Relaxed crystal structures

GdMg2Ni9 (R-3m), relaxed in r2SCAN:
{"group": "R-3m", "cell": {"a": 4.817, "c": 23.404}, "sites": [["Gd", "3a", 0, 0, 0], ["Mg", "6c", 0, 0, 0.1441], ["Ni", "3b", 0, 0, 0.5], ["Ni", "6c", 0, 0, 0.3337], ["Ni", "18h", 0.1654, 0.8346, 0.2489]]}

SrCa2Ni9 (R-3m), relaxed in r2SCAN:
{"group": "R-3m", "cell": {"a": 5.018, "c": 24.024}, "sites": [["Sr", "3a", 0, 0, 0], ["Ca", "6c", 0, 0, 0.141], ["Ni", "3b", 0, 0, 0.5], ["Ni", "6c", 0, 0, 0.3319], ["Ni", "18h", 0.1683, 0.8317, 0.2522]]}

SrCaNi4 (R-3m), relaxed in r2SCAN:
{"group": "R-3m", "cell": {"a": 5.111, "c": 25.18}, "sites": [["Sr", "6c", 0, 0, 0.1885], ["Ca", "6c", 0, 0, 0.3134], ["Ni", "3a", 0, 0, 0], ["Ni", "3b", 0, 0, 0.5], ["Ni", "18h", 0.4982, 0.5018, 0.2533]]}

CaLaNi4 (R-3m), relaxed in r2SCAN:
{"group": "R-3m", "cell": {"a": 5.071, "c": 25.222}, "sites": [["La", "6c", 0, 0, 0.1916], ["Ca", "6c", 0, 0, 0.316], ["Ni", "3a", 0, 0, 0], ["Ni", "3b", 0, 0, 0.5], ["Ni", "18h", 0.5001, 0.4999, 0.2512]]}

Ca3Ni8Rh (R-3m), relaxed in r2SCAN:
{"group": "R-3m", "cell": {"a": 4.958, "c": 24.593}, "sites": [["Ca", "3a", 0, 0, 0], ["Ca", "6c", 0, 0, 0.1399], ["Rh", "3b", 0, 0, 0.5], ["Ni", "6c", 0, 0, 0.3328], ["Ni", "18h", 0.1672, 0.8328, 0.2551]]}

Ca3Ni8Pd (R-3m), relaxed in r2SCAN:
{"group": "R-3m", "cell": {"a": 4.956, "c": 24.832}, "sites": [["Ca", "3a", 0, 0, 0], ["Ca", "6c", 0, 0, 0.138], ["Pd", "3b", 0, 0, 0.5], ["Ni", "6c", 0, 0, 0.3327], ["Ni", "18h", 0.1661, 0.8339, 0.256]]}

Ca3Ni8Ag (R-3m), relaxed in r2SCAN:
{"group": "R-3m", "cell": {"a": 4.993, "c": 24.955}, "sites": [["Ca", "3a", 0, 0, 0], ["Ca", "6c", 0, 0, 0.135], ["Ag", "3b", 0, 0, 0.5], ["Ni", "6c", 0, 0, 0.333], ["Ni", "18h", 0.1655, 0.8345, 0.2568]]}

Ca3Ni8Cd (R-3m), relaxed in r2SCAN:
{"group": "R-3m", "cell": {"a": 5.053, "c": 24.787}, "sites": [["Ca", "3a", 0, 0, 0], ["Ca", "6c", 0, 0, 0.1332], ["Cd", "3b", 0, 0, 0.5], ["Ni", "6c", 0, 0, 0.3332], ["Ni", "18h", 0.1648, 0.8352, 0.2567]]}

Ca3Ni8Ag (R3m), relaxed in r2SCAN:
{"group": "R3m", "cell": {"a": 4.96, "c": 24.379}, "sites": [["Ca", "3a", 0, 0, 0.1875], ["Ca", "3a", 0, 0, 0.3155], ["Ca", "3a", 0, 0, 0.6959], ["Ag", "3a", 0, 0, 0.8176], ["Ni", "3a", 0, 0, 0.0037], ["Ni", "3a", 0, 0, 0.5035], ["Ni", "9b", 0.5014, 0.4986, 0.252], ["Ni", "9b", 0.4997, 0.5003, 0.755]]}

Ca3Ni8Ag (Cm), relaxed in r2SCAN:
{"group": "Cm", "cell": {"a": 8.975, "b": 4.934, "c": 8.607, "beta": 110.06}, "sites": [["Ca", "2a", 0, 0, 0], ["Ca", "2a", 0.1385, 0, 0.4104], ["Ca", "2a", 0.8608, 0, 0.565], ["Ni", "2a", 0.508, 0, 0.4885], ["Ni", "2a", 0.3086, 0, -0.0021], ["Ni", "2a", 0.6906, 0, 0.004], ["Ag", "2a", 0.4187, 0, 0.7594], ["Ni", "4b", 0.1663, 0.2535, 0.7506], ["Ni", "2a", 0.5764, 0, 0.2262], ["Ni", "4b", 0.8337, 0.2511, 0.2411]]}
